Relaxed structures: Fm-3m TaC(100) on Fm-3m Cu(111)

5 cells of TaC(100) on 9 of Cu(111), with [001] along [1-21]; the film is strained by +2.0% and −1.9% in the plane and +0.2% along its normal. The learned potential PET-MAD placed the film on the substrate, for up to three pairs of terminations. DFT then relaxed up to 6 Å on each side of the interface, with the rest of the substrate held and the rest of the film rigid, and the same atoms of each slab alone.

The interface (30 C, 54 Cu and 30 Ta atoms), relaxed in r2SCAN+rVV10:
114
Lattice="0 4.3716 0 -11.3577 -2.1858 0 0 0 38.4" pbc="T T F"
Cu -10.095 -1.462 7.353
Cu -8.833 0.724 7.353
Cu -6.309 0.724 7.353
Cu -3.785 0.724 7.353
Cu -1.261 0.724 7.353
Cu -7.571 2.909 7.353
Cu -5.047 2.909 7.353
Cu -2.523 2.909 7.353
Cu 0.001 2.909 7.353
Cu -8.834 -0.734 9.38
Cu -6.31 -0.734 9.38
Cu -10.096 1.452 9.38
Cu -7.572 1.452 9.38
Cu -5.048 1.452 9.38
Cu -2.524 1.452 9.38
Cu 0 1.452 9.38
Cu -3.786 3.638 9.38
Cu -1.262 3.638 9.38
Cu -11.353 -2.184 11.413
Cu -10.091 0.002 11.413
Cu -7.567 0.002 11.413
Cu -5.043 0.002 11.413
Cu -2.519 0.002 11.413
Cu -8.829 2.188 11.413
Cu -6.305 2.188 11.413
Cu -3.781 2.188 11.413
Cu -1.257 2.188 11.413
Cu -11.355 0.76 13.435
Cu -6.314 0.755 13.443
Cu -5.039 2.942 13.444
Cu -10.079 -1.447 13.472
Cu -8.825 0.705 13.476
Cu -3.765 0.72 13.481
Cu -1.274 0.738 13.469
Cu -7.588 2.905 13.48
Cu -2.528 2.891 13.473
Cu -11.354 -0.661 15.424
Cu -6.327 -0.678 15.429
Cu -5.025 1.509 15.43
Cu -10.055 1.462 15.478
Cu -1.296 3.646 15.473
Cu -7.612 1.423 15.552
Cu -3.741 3.61 15.551
Cu -8.809 -0.762 15.66
Cu -2.547 1.422 15.654
Cu -0.003 0.062 17.304
Cu -6.317 2.248 17.35
Cu -5.04 0.062 17.351
Cu -10.144 0.054 17.547
Cu -1.224 2.242 17.535
Cu -7.467 0.045 17.802
Cu -3.89 2.229 17.805
Cu -2.481 0.034 17.881
Cu -8.878 2.219 17.881
C -11.351 -0.026 19.845
C -6.824 -0.023 19.869
C -2.267 -0.024 19.925
Ta -11.351 2.156 19.94
C -9.077 2.162 19.927
C -4.522 2.162 19.869
Ta -9.089 -0.026 20.01
Ta -4.526 -0.026 19.965
Ta -6.82 2.16 19.965
Ta -2.254 2.159 20.009
C -9.077 -0.024 22.135
Ta -6.8 -0.024 22.144
C -4.537 -0.024 22.111
C -11.352 2.161 22.107
C -6.807 2.162 22.111
Ta -4.541 2.161 22.143
C -2.264 2.162 22.134
Ta -11.346 -0.025 22.151
Ta -2.268 -0.024 22.154
Ta -9.085 2.161 22.154
Ta -9.084 -0.024 24.343
Ta -4.534 -0.025 24.34
Ta -11.347 2.161 24.344
Ta -6.807 2.161 24.34
Ta -2.269 2.161 24.343
C -11.352 -0.025 24.383
C -6.811 -0.024 24.379
C -2.264 -0.024 24.384
C -9.079 2.161 24.385
C -4.533 2.161 24.379
Ta -11.352 -0.024 26.599
C -9.08 -0.024 26.599
Ta -6.809 -0.024 26.599
C -4.537 -0.024 26.599
Ta -2.265 -0.024 26.599
C -11.352 2.162 26.599
Ta -9.08 2.162 26.599
C -6.809 2.162 26.599
Ta -4.537 2.162 26.599
C -2.265 2.162 26.599
C -11.353 -0.025 28.846
Ta -9.08 -0.025 28.772
C -6.81 -0.026 28.846
Ta -4.537 -0.025 28.772
C -2.267 -0.026 28.846
Ta -11.351 2.161 28.772
C -9.081 2.16 28.846
Ta -6.808 2.161 28.772
C -4.538 2.16 28.846
Ta -2.265 2.161 28.772
Ta -11.348 -0.023 30.904
Ta -6.805 -0.023 30.904
Ta -2.262 -0.023 30.904
Ta -9.076 2.163 30.904
Ta -4.533 2.163 30.904
C -9.077 -0.024 31.129
C -4.534 -0.024 31.129
C -11.348 2.162 31.129
C -6.805 2.162 31.129
C -2.262 2.162 31.129

The strained slab of Fm-3m TaC(100) alone (30 C and 30 Ta atoms), relaxed in r2SCAN+rVV10:
60
Lattice="0 4.3716 0 -11.3577 -2.1858 0 0 0 25.6" pbc="T T F"
C -11.349 -0.016 7.159
C -6.806 -0.016 7.159
C -2.263 -0.016 7.159
C -9.077 2.17 7.159
C -4.534 2.17 7.159
Ta -9.077 -0.016 7.348
Ta -4.534 -0.016 7.348
Ta -11.348 2.169 7.348
Ta -6.805 2.17 7.348
Ta -2.262 2.17 7.348
C -9.077 -0.016 9.424
C -4.534 -0.016 9.424
C -11.348 2.17 9.424
C -6.805 2.17 9.424
C -2.262 2.17 9.424
Ta -11.348 -0.016 9.47
Ta -6.805 -0.016 9.47
Ta -2.262 -0.016 9.47
Ta -9.077 2.17 9.47
Ta -4.534 2.17 9.47
Ta -9.076 -0.016 11.638
Ta -4.533 -0.016 11.638
Ta -11.347 2.17 11.638
Ta -6.804 2.17 11.638
Ta -2.261 2.17 11.638
C -11.348 -0.016 11.696
C -6.805 -0.016 11.696
C -2.262 -0.016 11.696
C -9.076 2.17 11.696
C -4.533 2.17 11.696
Ta -11.348 -0.016 13.91
C -9.077 -0.016 13.91
Ta -6.805 -0.016 13.91
C -4.534 -0.016 13.91
Ta -2.262 -0.016 13.91
C -11.348 2.17 13.91
Ta -9.077 2.17 13.91
C -6.805 2.17 13.91
Ta -4.534 2.17 13.91
C -2.262 2.17 13.91
Ta -9.076 -0.017 16.083
Ta -4.533 -0.017 16.083
Ta -11.348 2.169 16.083
Ta -6.805 2.169 16.083
Ta -2.262 2.169 16.083
C -11.35 -0.018 16.158
C -6.806 -0.017 16.158
C -2.263 -0.017 16.158
C -9.078 2.168 16.158
C -4.535 2.168 16.158
Ta -11.345 -0.015 18.215
Ta -6.801 -0.015 18.215
Ta -2.258 -0.015 18.215
Ta -9.073 2.171 18.215
Ta -4.53 2.171 18.215
C -9.073 -0.016 18.441
C -4.53 -0.016 18.441
C -11.345 2.17 18.441
C -6.802 2.17 18.441
C -2.259 2.17 18.441
